Relaxed structures from a DFT study of N at the coincidence interface of Mo(110) with O-terminated α-quartz SiO2(0001)

They can include metastable forms and reference structures, such as a clean host or a free molecule. Learned potentials proposed many of the starting structures, and made any amorphous part.

A periodic cell (Mo101NO72Si30), relaxed in r2SCAN with the first 35 atoms held:
204
Lattice="-5.4572 7.7176 0 -11.8239 -5.1451 0 0.0711 -0.8247 23.7967" pbc="T T T"
Mo -11.497 -1.322 0.016
Mo -6.066 6.372 0.036
Mo -10.755 -3.882 0.142
Mo -14.227 -1.244 0.085
Mo -3.311 -1.147 0.101
Mo -9.755 1.146 0.109
Mo -10.728 4.047 0.104
Mo -8.928 -1.288 0.152
Mo -15.163 1.236 0.177
Mo -4.249 1.394 0.173
Mo -5.194 3.97 0.153
Si -12.531 -2.792 21.05
Si -7.523 -2.19 21.165
Si -2.848 -1.933 21.163
Si -14.877 1.474 21.179
Si -10.098 1.715 21.177
Si -5.642 1.717 21.191
O -11.284 -2.181 21.86
O -13.486 1.748 22.001
O -7.02 1.66 22.048
O -8.462 -3.113 22.134
O -4.182 -2.129 22.053
O -1.855 1.932 22.136
O -6.837 -1.115 22.19
O -10.925 0.724 22.181
O -9.459 2.805 22.216
O -1.784 -1.354 22.317
O -4.506 1.902 22.337
O -16.039 1.476 22.351
Mo -13.236 3.101 23.634
Mo -7.103 0.399 23.694
Mo -1.542 0.508 23.728
Mo -12.432 0.595 23.664
Mo -7.851 2.904 23.659
Mo -5.852 -2.061 23.792
Mo -11.588 2.622 2.14
Mo -11.584 -5.101 2.207
Mo -9.726 -2.561 2.223
Mo -7.022 -2.507 2.249
Mo -13.324 0.016 2.227
Mo -10.667 0.047 2.243
Mo -7.892 0 2.246
Mo -5.205 0.042 2.206
Mo -14.251 2.589 2.197
Mo -8.797 2.596 2.156
Mo -6.122 2.62 2.204
Mo -3.341 2.596 2.224
Mo -9.717 5.16 2.213
Mo -7.02 5.186 2.209
Mo -12.471 -2.541 2.253
Mo -2.431 0.031 2.281
Mo -4.256 5.178 2.262
Mo -6.084 -1.264 4.447
Mo -9.748 1.328 4.435
Mo -7.012 1.321 4.447
Mo -13.359 3.891 4.445
Mo -10.624 3.887 4.43
Mo -7.918 3.89 4.445
Mo -10.637 -3.834 4.468
Mo -11.551 -1.274 4.475
Mo -14.273 -1.247 4.475
Mo -8.84 -1.238 4.459
Mo -3.372 -1.248 4.463
Mo -15.188 1.324 4.452
Mo -12.45 1.323 4.454
Mo -4.276 1.318 4.469
Mo -1.55 1.321 4.463
Mo -5.19 3.882 4.461
Mo -6.09 6.45 4.474
Mo -11.553 -5.089 6.672
Mo -12.459 -2.534 6.692
Mo -9.736 -2.54 6.687
Mo -7.008 -2.536 6.657
Mo -13.374 0.016 6.67
Mo -10.656 0.029 6.685
Mo -7.923 0.032 6.662
Mo -5.188 0.042 6.676
Mo -2.443 0.034 6.696
Mo -14.282 2.609 6.673
Mo -11.558 2.607 6.668
Mo -8.827 2.62 6.663
Mo -6.097 2.616 6.674
Mo -3.363 2.603 6.692
Mo -9.73 5.181 6.681
Mo -7.002 5.182 6.681
Mo -4.267 5.177 6.688
Mo -12.494 1.313 8.848
Mo -10.626 -3.807 8.915
Mo -14.292 -1.259 8.947
Mo -6.102 -1.26 8.898
Mo -3.381 -1.251 8.931
Mo -8.856 -1.249 8.876
Mo -15.204 1.335 8.874
Mo -9.731 1.337 8.929
Mo -4.223 1.285 8.896
Mo -7.006 1.35 8.861
Mo -13.389 3.896 8.918
Mo -10.639 3.913 8.898
Mo -5.172 3.917 8.92
Mo -6.09 6.472 8.87
Mo -11.555 -1.255 9.024
Mo -1.527 1.34 8.998
Mo -7.94 3.903 8.971
Mo -11.588 2.508 10.865
Mo -6.977 5.381 10.949
Mo -11.491 -5.088 11.015
Mo -5.249 0.014 10.955
Mo -7.918 0.07 10.969
N -9.88 1.336 10.973
Mo -5.956 2.464 10.999
Mo -7.096 -2.431 11.072
Mo -13.509 0.133 11.055
Mo -4.319 5.204 11.125
Mo -9.548 -2.477 11.23
Mo -2.244 0.1 11.174
Mo -14.201 2.585 11.155
Mo -3.536 2.556 11.201
Mo -9.802 4.95 11.318
Mo -10.918 -0.244 11.395
Mo -8.683 2.852 11.44
O -10.171 -4.116 12.509
O -14.757 -0.98 12.524
O -4.166 -0.863 12.51
O -12.695 2.59 12.742
O -7.103 3.024 12.692
O -5.745 5.204 12.721
O -5.942 -2.868 12.821
O -12.436 -0.193 12.826
O -0.627 0.181 12.837
O -2.99 1.352 12.803
O -8.344 0.689 12.881
O -10.04 -1.374 12.96
Si -13.626 -0.842 13.732
Si -3.713 0.187 13.682
Si -11.91 3.594 13.744
Si -6.367 4.086 13.694
Si -11.147 -4.696 13.756
Si -9.067 -0.363 13.847
O -15.734 1.781 14.293
O -13.128 -2.221 14.352
O -10.651 2.847 14.463
O -5.228 3.284 14.498
O -7.912 -1.157 14.629
O -4.963 0.692 14.558
O -2.67 -0.509 14.688
O -7.432 4.671 14.737
O -7.456 -3.675 14.939
O -10.033 0.337 14.941
O -14.173 -0.049 15.013
O -11.466 -3.919 15.134
Si -5.362 1.977 15.443
Si -15.193 1.044 15.617
Si -10.442 1.732 15.627
Si -8.039 5.882 15.597
Si -12.481 -2.798 15.708
Si -7.751 -2.302 15.735
O -6.859 1.77 15.978
O -4.039 -2.31 16.08
O -11.806 1.509 16.44
O -4.637 5.55 16.394
O -9.094 -2.419 16.592
O -11.626 -1.749 16.588
O -6.544 -1.928 16.721
O -1.818 1.791 16.683
O -14.369 1.942 16.679
O -9.308 2.191 16.681
O -4.4 2.219 16.692
O -7.125 6.237 16.87
Si -5.058 -2.035 17.294
Si -7.828 1.93 17.255
Si -10.311 -1.932 17.518
Si -12.977 1.805 17.497
Si -5.661 6.094 17.526
Si -3.068 2.321 17.569
O -4.687 -0.623 17.974
O -11.504 -5.352 18.053
O -14.714 -1.301 18.067
O -7.718 0.591 18.164
O -7.414 3.2 18.159
O -10.026 -0.537 18.284
O -12.701 3.197 18.283
O -10.412 4.482 18.373
O -10.502 -3.05 18.647
O -13.045 0.607 18.581
O -5.76 5.115 18.796
O -3.264 1.401 18.871
Si -8.737 -0.146 19.189
Si -10.96 -4.448 19.263
Si -13.892 -0.581 19.262
Si -4.085 0.083 19.285
Si -11.491 3.66 19.259
Si -6.661 3.922 19.386
O -8.192 -1.496 19.87
O -10.895 2.336 19.932
O -12.973 -1.697 19.951
O -3.001 -0.862 19.992
O -15.18 2.597 20.058
O -5.646 2.946 20.155
O -12.161 -4.18 20.301
O -5.299 0.406 20.307
O -14.851 0.047 20.41
O -8.984 0.843 20.42
O -6.421 -3.141 20.506
O -7.735 4.443 20.476

A periodic cell (Mo101NO72Si30), relaxed in r2SCAN with the first 35 atoms held:
204
Lattice="-5.4572 7.7176 0 -11.8239 -5.1451 0 0.0711 -0.8247 23.7967" pbc="T T T"
Mo -11.497 -1.322 0.016
Mo -6.066 6.372 0.036
Mo -10.755 -3.882 0.142
Mo -14.227 -1.244 0.085
Mo -3.311 -1.147 0.101
Mo -9.755 1.146 0.109
Mo -10.728 4.047 0.104
Mo -8.928 -1.288 0.152
Mo -15.163 1.236 0.177
Mo -4.249 1.394 0.173
Mo -5.194 3.97 0.153
Si -12.531 -2.792 21.05
Si -7.523 -2.19 21.165
Si -2.848 -1.933 21.163
Si -14.877 1.474 21.179
Si -10.098 1.715 21.177
Si -5.642 1.717 21.191
O -11.284 -2.181 21.86
O -13.486 1.748 22.001
O -7.02 1.66 22.048
O -8.462 -3.113 22.134
O -4.182 -2.129 22.053
O -1.855 1.932 22.136
O -6.837 -1.115 22.19
O -10.925 0.724 22.181
O -9.459 2.805 22.216
O -1.784 -1.354 22.317
O -4.506 1.902 22.337
O -16.039 1.476 22.351
Mo -13.236 3.101 23.634
Mo -7.103 0.399 23.694
Mo -1.542 0.508 23.728
Mo -12.432 0.595 23.664
Mo -7.851 2.904 23.659
Mo -5.852 -2.061 23.792
Mo -11.588 2.618 2.143
Mo -11.585 -5.107 2.209
Mo -9.726 -2.567 2.224
Mo -7.018 -2.511 2.245
Mo -13.325 0.014 2.23
Mo -10.669 0.042 2.241
Mo -7.893 -0.005 2.248
Mo -5.204 0.039 2.208
Mo -14.25 2.585 2.199
Mo -8.796 2.59 2.155
Mo -6.123 2.617 2.204
Mo -3.341 2.596 2.227
Mo -9.715 5.157 2.215
Mo -7.02 5.182 2.212
Mo -12.472 -2.543 2.257
Mo -2.43 0.03 2.285
Mo -4.255 5.173 2.263
Mo -6.082 -1.272 4.445
Mo -9.746 1.318 4.439
Mo -7.011 1.314 4.45
Mo -13.358 3.88 4.448
Mo -10.627 3.877 4.434
Mo -7.919 3.88 4.449
Mo -10.633 -3.84 4.468
Mo -14.275 -1.253 4.49
Mo -11.55 -1.278 4.478
Mo -3.372 -1.255 4.463
Mo -8.832 -1.243 4.454
Mo -15.186 1.312 4.463
Mo -12.447 1.309 4.456
Mo -4.279 1.315 4.475
Mo -1.552 1.316 4.464
Mo -5.188 3.874 4.467
Mo -6.091 6.443 4.476
Mo -14.26 2.572 6.649
Mo -11.562 -5.105 6.683
Mo -7.004 -2.557 6.67
Mo -12.458 -2.544 6.704
Mo -9.728 -2.538 6.678
Mo -13.365 0.005 6.708
Mo -10.656 0.026 6.696
Mo -7.917 0.017 6.665
Mo -5.193 0.034 6.676
Mo -2.449 0.028 6.7
Mo -11.559 2.59 6.683
Mo -8.834 2.602 6.676
Mo -6.108 2.604 6.684
Mo -3.367 2.593 6.702
Mo -9.738 5.163 6.681
Mo -7.007 5.172 6.685
Mo -4.279 5.171 6.708
Mo -10.506 -3.871 8.773
Mo -6.099 -1.293 8.903
Mo -3.394 -1.263 8.9
Mo -14.341 -1.247 8.941
Mo -8.872 -1.232 8.902
Mo -15.23 1.315 8.946
Mo -12.477 1.303 8.884
Mo -9.747 1.303 8.914
Mo -7.047 1.335 8.891
Mo -4.254 1.283 8.895
Mo -13.373 3.877 8.944
Mo -10.635 3.87 8.94
Mo -7.946 3.9 8.941
Mo -5.198 3.896 8.946
Mo -6.102 6.484 8.915
Mo -1.538 1.378 9.045
Mo -11.595 -1.321 9.134
N -11.713 -3.074 10.252
Mo -11.567 2.484 10.945
Mo -7.04 5.304 10.948
Mo -7.92 -0.032 10.978
Mo -5.265 0.045 10.955
Mo -11.674 -4.889 11.062
Mo -7.15 -2.382 11.123
Mo -2.447 -0.031 11.128
Mo -13.45 0.117 11.095
Mo -6 2.423 11.053
Mo -14.298 2.553 11.147
Mo -4.325 5.129 11.119
Mo -9.677 -2.417 11.19
Mo -10.826 0.094 11.25
Mo -3.547 2.546 11.22
Mo -8.816 2.78 11.283
Mo -9.802 4.948 11.284
O -10.132 -4.098 12.549
O -14.693 -0.983 12.527
O -4.125 -0.81 12.494
O -8.962 0.8 12.585
O -12.77 2.847 12.642
O -7.211 2.853 12.726
O -5.821 5.072 12.669
O -5.886 -2.755 12.822
O -2.934 1.363 12.818
O -10.24 -1.355 12.89
O -0.536 0.04 12.93
O -12.488 0.087 12.92
Si -9.337 -0.3 13.747
Si -3.677 0.218 13.701
Si -11.946 3.742 13.726
Si -6.477 3.974 13.66
Si -11.054 -4.721 13.803
Si -13.577 -0.778 13.755
O -12.962 -2.163 14.265
O -15.608 1.776 14.324
O -8.035 -0.938 14.464
O -10.772 2.917 14.482
O -5.3 3.26 14.499
O -4.929 0.693 14.593
O -2.651 -0.526 14.685
O -7.524 4.625 14.689
O -7.529 -3.467 14.857
O -10.206 0.389 14.913
O -14.215 -0.165 15.104
O -11.436 -3.936 15.167
Si -5.391 1.97 15.463
Si -7.804 -2.065 15.609
Si -10.533 1.792 15.628
Si -8.078 5.847 15.568
Si -12.469 -2.787 15.663
Si -15.196 0.987 15.663
O -4.098 -2.294 16.033
O -6.888 1.723 15.983
O -4.696 5.541 16.373
O -9.113 -2.198 16.514
O -11.859 1.588 16.494
O -11.676 -1.752 16.62
O -6.567 -1.707 16.563
O -1.893 1.836 16.552
O -9.337 2.203 16.63
O -4.466 2.262 16.731
O -14.419 1.894 16.752
O -7.181 6.165 16.864
Si -5.129 -1.964 17.223
Si -7.876 1.912 17.242
Si -10.338 -1.909 17.511
Si -3.084 2.34 17.534
Si -5.713 6.069 17.515
Si -13.026 1.813 17.568
O -4.692 -0.601 17.957
O -11.577 -5.374 18.052
O -14.715 -1.295 18.068
O -7.804 0.567 18.142
O -7.459 3.167 18.168
O -10.561 4.525 18.273
O -10.112 -0.557 18.369
O -12.789 3.198 18.372
O -10.433 -3.123 18.549
O -13.037 0.6 18.63
O -3.22 1.386 18.825
O -5.784 5.083 18.78
Si -10.962 -4.468 19.227
Si -8.781 -0.165 19.208
Si -13.902 -0.591 19.279
Si -4.068 0.09 19.266
Si -11.522 3.677 19.261
Si -6.688 3.901 19.38
O -12.975 -1.706 19.949
O -8.187 -1.512 19.859
O -10.838 2.373 19.904
O -3.001 -0.866 19.984
O -15.194 2.565 20.033
O -5.661 2.942 20.152
O -12.14 -4.159 20.279
O -5.278 0.42 20.293
O -14.857 0.031 20.433
O -8.985 0.818 20.449
O -6.401 -3.136 20.531
O -7.754 4.436 20.472

A periodic cell (Mo101NO72Si30), relaxed in r2SCAN with the first 35 atoms held:
204
Lattice="-5.4572 7.7176 0 -11.8239 -5.1451 0 0.0711 -0.8247 23.7967" pbc="T T T"
Mo -11.497 -1.322 0.016
Mo -6.066 6.372 0.036
Mo -10.755 -3.882 0.142
Mo -14.227 -1.244 0.085
Mo -3.311 -1.147 0.101
Mo -9.755 1.146 0.109
Mo -10.728 4.047 0.104
Mo -8.928 -1.288 0.152
Mo -15.163 1.236 0.177
Mo -4.249 1.394 0.173
Mo -5.194 3.97 0.153
Si -12.531 -2.792 21.05
Si -7.523 -2.19 21.165
Si -2.848 -1.933 21.163
Si -14.877 1.474 21.179
Si -10.098 1.715 21.177
Si -5.642 1.717 21.191
O -11.284 -2.181 21.86
O -13.486 1.748 22.001
O -7.02 1.66 22.048
O -8.462 -3.113 22.134
O -4.182 -2.129 22.053
O -1.855 1.932 22.136
O -6.837 -1.115 22.19
O -10.925 0.724 22.181
O -9.459 2.805 22.216
O -1.784 -1.354 22.317
O -4.506 1.902 22.337
O -16.039 1.476 22.351
Mo -13.236 3.101 23.634
Mo -7.103 0.399 23.694
Mo -1.542 0.508 23.728
Mo -12.432 0.595 23.664
Mo -7.851 2.904 23.659
Mo -5.852 -2.061 23.792
Mo -11.587 2.616 2.143
Mo -11.58 -5.107 2.21
Mo -9.725 -2.569 2.226
Mo -13.321 0.01 2.231
Mo -10.667 0.041 2.244
Mo -7.89 -0.011 2.248
Mo -5.202 0.034 2.21
Mo -14.249 2.58 2.2
Mo -8.794 2.587 2.157
Mo -6.12 2.611 2.205
Mo -3.338 2.59 2.227
Mo -9.715 5.154 2.215
Mo -7.018 5.179 2.213
Mo -12.47 -2.546 2.254
Mo -7.02 -2.516 2.252
Mo -2.427 0.023 2.284
Mo -4.253 5.17 2.264
Mo -9.741 1.312 4.436
Mo -10.62 3.869 4.437
Mo -7.915 3.872 4.447
Mo -10.631 -3.846 4.467
Mo -14.27 -1.264 4.484
Mo -11.541 -1.287 4.483
Mo -8.834 -1.25 4.464
Mo -6.078 -1.278 4.451
Mo -3.366 -1.263 4.463
Mo -15.183 1.313 4.458
Mo -12.449 1.309 4.458
Mo -7.004 1.305 4.455
Mo -4.271 1.302 4.472
Mo -1.541 1.304 4.467
Mo -13.356 3.881 4.454
Mo -5.18 3.865 4.465
Mo -6.084 6.433 4.48
Mo -11.544 -5.116 6.691
Mo -12.452 -2.555 6.699
Mo -9.724 -2.557 6.708
Mo -7.005 -2.562 6.658
Mo -13.364 0.001 6.682
Mo -10.646 0.018 6.693
Mo -7.909 0.002 6.67
Mo -5.173 0.015 6.69
Mo -2.437 0.012 6.7
Mo -14.283 2.586 6.68
Mo -11.554 2.583 6.68
Mo -8.815 2.586 6.681
Mo -6.089 2.59 6.67
Mo -3.352 2.583 6.693
Mo -4.262 5.144 6.706
Mo -9.725 5.151 6.683
Mo -6.997 5.158 6.677
Mo -10.634 -3.826 8.928
Mo -14.277 -1.292 8.946
Mo -6.084 -1.306 8.909
Mo -3.327 -1.299 8.928
Mo -8.863 -1.243 8.905
Mo -15.188 1.299 8.902
Mo -12.463 1.296 8.869
Mo -9.721 1.294 8.923
Mo -7.006 1.314 8.905
Mo -4.222 1.276 8.903
Mo -13.385 3.863 8.932
Mo -10.641 3.871 8.903
Mo -5.182 3.902 8.916
Mo -6.088 6.438 8.883
Mo -11.559 -1.265 9.019
Mo -1.516 1.304 8.998
Mo -7.927 3.875 8.951
Mo -5.102 -0.067 10.941
Mo -11.573 2.497 10.942
Mo -11.501 -5.138 11.017
Mo -13.413 0.089 11.043
Mo -7.112 -2.44 11.06
Mo -7.838 0.031 11.074
Mo -6.018 2.478 11.07
Mo -14.256 2.578 11.127
Mo -9.007 2.652 11.146
Mo -4.324 5.141 11.136
Mo -6.967 5.252 11.068
Mo -9.588 -2.436 11.214
Mo -2.273 0.054 11.175
Mo -3.519 2.547 11.179
Mo -10.799 -0.01 11.254
Mo -9.848 4.973 11.271
N -6.364 0.841 12.119
O -10.191 -4.089 12.477
O -14.689 -0.96 12.485
O -3.993 -0.941 12.534
O -7.354 3.417 12.461
O -9.039 0.894 12.617
O -12.736 2.732 12.7
O -5.927 -2.765 12.824
O -0.632 0.199 12.826
O -3.039 1.352 12.82
O -5.695 5.25 12.826
O -10.173 -1.354 12.899
O -12.435 0.009 12.86
Si -11.155 -4.654 13.745
Si -13.583 -0.746 13.719
Si -3.654 0.144 13.721
Si -11.981 3.733 13.733
Si -6.446 4.094 13.667
Si -9.348 -0.24 13.769
O -13.061 -2.136 14.297
O -15.706 1.853 14.29
O -5.393 3.064 14.298
O -8.043 -0.863 14.493
O -10.795 2.983 14.555
O -2.554 -0.537 14.686
O -4.87 0.554 14.694
O -7.616 -3.437 14.797
O -7.415 4.62 14.827
O -10.265 0.416 14.914
O -14.217 -0.037 15.017
O -11.491 -3.881 15.125
Si -5.41 1.89 15.41
Si -7.831 -2.045 15.588
Si -15.229 1.069 15.609
Si -8.034 5.873 15.624
Si -12.518 -2.758 15.675
Si -10.552 1.818 15.656
O -4.067 -2.27 16.037
O -6.89 1.667 15.978
O -4.704 5.568 16.333
O -9.136 -2.161 16.502
O -6.567 -1.76 16.53
O -11.868 1.607 16.532
O -11.706 -1.735 16.628
O -1.914 1.833 16.578
O -9.328 2.19 16.637
O -4.479 2.35 16.633
O -14.437 1.949 16.712
O -7.18 6.217 16.939
Si -5.136 -1.993 17.208
Si -7.867 1.889 17.241
Si -10.358 -1.89 17.508
Si -3.138 2.352 17.509
Si -5.687 6.074 17.522
Si -13.067 1.834 17.566
O -4.742 -0.637 17.977
O -11.527 -5.383 18.062
O -14.75 -1.297 18.073
O -7.803 0.544 18.142
O -7.434 3.146 18.158
O -10.568 4.478 18.239
O -10.13 -0.544 18.376
O -12.826 3.206 18.392
O -10.435 -3.11 18.541
O -13.095 0.608 18.612
O -3.31 1.386 18.784
O -5.746 5.06 18.763
Si -10.946 -4.454 19.233
Si -8.791 -0.167 19.211
Si -13.929 -0.597 19.278
Si -4.105 0.074 19.266
Si -11.536 3.67 19.256
Si -6.674 3.897 19.368
O -8.217 -1.514 19.874
O -10.866 2.368 19.918
O -12.99 -1.704 19.951
O -3.014 -0.849 19.995
O -15.183 2.585 20.05
O -5.656 2.944 20.157
O -12.14 -4.153 20.269
O -5.304 0.411 20.301
O -14.874 0.031 20.436
O -8.982 0.835 20.438
O -7.747 4.452 20.445
O -6.391 -3.11 20.509

A periodic cell (Mo101NO72Si30), relaxed in r2SCAN with the first 35 atoms held:
204
Lattice="-5.4572 7.7176 0 -11.8239 -5.1451 0 0.0711 -0.8247 23.7967" pbc="T T T"
Mo -11.497 -1.322 0.016
Mo -6.066 6.372 0.036
Mo -10.755 -3.882 0.142
Mo -14.227 -1.244 0.085
Mo -3.311 -1.147 0.101
Mo -9.755 1.146 0.109
Mo -10.728 4.047 0.104
Mo -8.928 -1.288 0.152
Mo -15.163 1.236 0.177
Mo -4.249 1.394 0.173
Mo -5.194 3.97 0.153
Si -12.531 -2.792 21.05
Si -7.523 -2.19 21.165
Si -2.848 -1.933 21.163
Si -14.877 1.474 21.179
Si -10.098 1.715 21.177
Si -5.642 1.717 21.191
O -11.284 -2.181 21.86
O -13.486 1.748 22.001
O -7.02 1.66 22.048
O -8.462 -3.113 22.134
O -4.182 -2.129 22.053
O -1.855 1.932 22.136
O -6.837 -1.115 22.19
O -10.925 0.724 22.181
O -9.459 2.805 22.216
O -1.784 -1.354 22.317
O -4.506 1.902 22.337
O -16.039 1.476 22.351
Mo -13.236 3.101 23.634
Mo -7.103 0.399 23.694
Mo -1.542 0.508 23.728
Mo -12.432 0.595 23.664
Mo -7.851 2.904 23.659
Mo -5.852 -2.061 23.792
Mo -11.588 2.626 2.139
Mo -11.586 -5.101 2.204
Mo -9.727 -2.563 2.224
Mo -12.472 -2.539 2.25
Mo -7.022 -2.507 2.248
Mo -13.324 0.02 2.225
Mo -10.668 0.047 2.24
Mo -7.892 -0.003 2.246
Mo -5.206 0.039 2.206
Mo -14.252 2.592 2.196
Mo -8.799 2.595 2.156
Mo -6.122 2.62 2.205
Mo -3.343 2.598 2.221
Mo -9.716 5.162 2.213
Mo -7.021 5.185 2.206
Mo -2.431 0.033 2.281
Mo -4.256 5.18 2.258
Mo -6.084 -1.268 4.449
Mo -15.197 1.329 4.443
Mo -9.744 1.33 4.424
Mo -7.009 1.313 4.443
Mo -13.362 3.892 4.447
Mo -10.63 3.888 4.432
Mo -7.919 3.886 4.444
Mo -10.64 -3.832 4.465
Mo -11.551 -1.268 4.468
Mo -14.278 -1.248 4.466
Mo -8.836 -1.241 4.46
Mo -3.371 -1.248 4.457
Mo -12.457 1.327 4.453
Mo -4.279 1.314 4.469
Mo -1.551 1.321 4.455
Mo -5.191 3.88 4.459
Mo -6.092 6.45 4.469
Mo -13.399 0.045 6.634
Mo -11.549 -5.098 6.671
Mo -12.46 -2.541 6.688
Mo -9.729 -2.539 6.679
Mo -7.012 -2.539 6.678
Mo -10.637 0.038 6.683
Mo -7.906 0.027 6.661
Mo -5.18 0.036 6.676
Mo -2.443 0.032 6.693
Mo -14.3 2.618 6.681
Mo -11.561 2.614 6.668
Mo -8.82 2.608 6.67
Mo -6.098 2.607 6.674
Mo -3.364 2.605 6.684
Mo -9.726 5.168 6.679
Mo -7.001 5.18 6.676
Mo -4.271 5.174 6.684
Mo -11.685 -1.143 8.844
Mo -14.306 -1.253 8.929
Mo -6.068 -1.279 8.894
Mo -3.358 -1.26 8.911
Mo -15.184 1.309 8.887
Mo -9.712 1.347 8.889
Mo -7.024 1.317 8.9
Mo -4.223 1.287 8.894
Mo -12.482 1.357 8.85
Mo -13.351 3.871 8.949
Mo -10.614 3.878 8.922
Mo -7.915 3.889 8.941
Mo -5.175 3.898 8.925
Mo -6.079 6.472 8.863
Mo -10.612 -3.797 8.977
Mo -8.865 -1.268 8.959
Mo -1.537 1.318 9.002
N -10.477 -2.054 10.107
Mo -6.997 5.303 10.924
Mo -11.484 -5.179 11.044
Mo -7.846 -0.033 11.036
Mo -5.227 0.036 10.96
Mo -5.983 2.427 11.04
Mo -11.538 2.484 11.014
Mo -7.039 -2.401 11.07
Mo -13.383 0.079 11.055
Mo -10.696 0.229 11.085
Mo -4.262 5.19 11.117
Mo -2.27 0.069 11.169
Mo -14.231 2.546 11.154
Mo -3.511 2.52 11.195
Mo -9.697 4.998 11.232
Mo -8.788 2.744 11.268
Mo -9.448 -2.53 11.604
O -14.661 -0.964 12.494
O -4.129 -0.851 12.509
O -10.211 -4.26 12.59
O -9.054 0.641 12.599
O -5.8 4.978 12.619
O -5.839 -2.908 12.732
O -7.225 2.788 12.731
O -12.306 -0.227 12.781
O -0.673 0.041 12.842
O -2.967 1.357 12.823
O -12.718 2.643 12.771
O -9.89 -1.749 13.365
Si -6.472 3.919 13.641
Si -13.506 -0.825 13.702
Si -3.682 0.185 13.698
Si -11.923 3.681 13.739
Si -11.224 -4.82 13.803
Si -9.244 -0.37 13.894
O -13.088 -2.227 14.337
O -15.865 1.624 14.337
O -5.286 3.232 14.488
O -4.924 0.662 14.604
O -10.734 2.941 14.558
O -7.511 4.614 14.642
O -7.854 -0.742 14.656
O -2.64 -0.533 14.689
O -7.502 -3.377 14.785
O -14.063 -0.011 14.978
O -10.195 0.382 14.951
O -11.53 -4.014 15.162
Si -5.362 1.95 15.467
Si -7.722 -2.026 15.644
Si -15.159 0.978 15.629
Si -8.014 5.832 15.557
Si -12.49 -2.83 15.701
Si -10.502 1.785 15.67
O -6.853 1.74 16.007
O -9.46 5.394 16.095
O -9.059 -2.19 16.509
O -11.823 1.579 16.537
O -4.521 5.43 16.485
O -11.636 -1.781 16.581
O -6.497 -1.816 16.648
O -14.379 1.975 16.644
O -1.848 1.785 16.665
O -9.304 2.19 16.667
O -4.416 2.243 16.717
O -7.032 6.14 16.786
Si -5.044 -2.01 17.276
Si -7.841 1.904 17.264
Si -10.302 -1.913 17.485
Si -13.033 1.853 17.543
Si -5.609 6.029 17.523
Si -3.071 2.324 17.577
O -11.501 -5.398 18.044
O -4.65 -0.616 17.976
O -14.694 -1.308 18.081
O -7.765 0.551 18.153
O -7.433 3.164 18.185
O -10.095 -0.554 18.343
O -12.772 3.236 18.347
O -10.467 4.489 18.338
O -10.409 -3.12 18.532
O -13.104 0.647 18.612
O -5.777 5.096 18.817
O -3.254 1.41 18.886
Si -10.939 -4.458 19.219
Si -8.774 -0.165 19.202
Si -13.904 -0.577 19.285
Si -4.071 0.089 19.294
Si -11.511 3.673 19.268
Si -6.677 3.905 19.397
O -8.206 -1.511 19.873
O -10.888 2.35 19.927
O -12.96 -1.671 19.97
O -2.987 -0.856 19.998
O -15.182 2.587 20.052
O -12.141 -4.141 20.246
O -5.647 2.945 20.162
O -5.294 0.406 20.307
O -14.871 0.033 20.435
O -8.985 0.837 20.428
O -6.398 -3.124 20.524
O -7.753 4.433 20.482
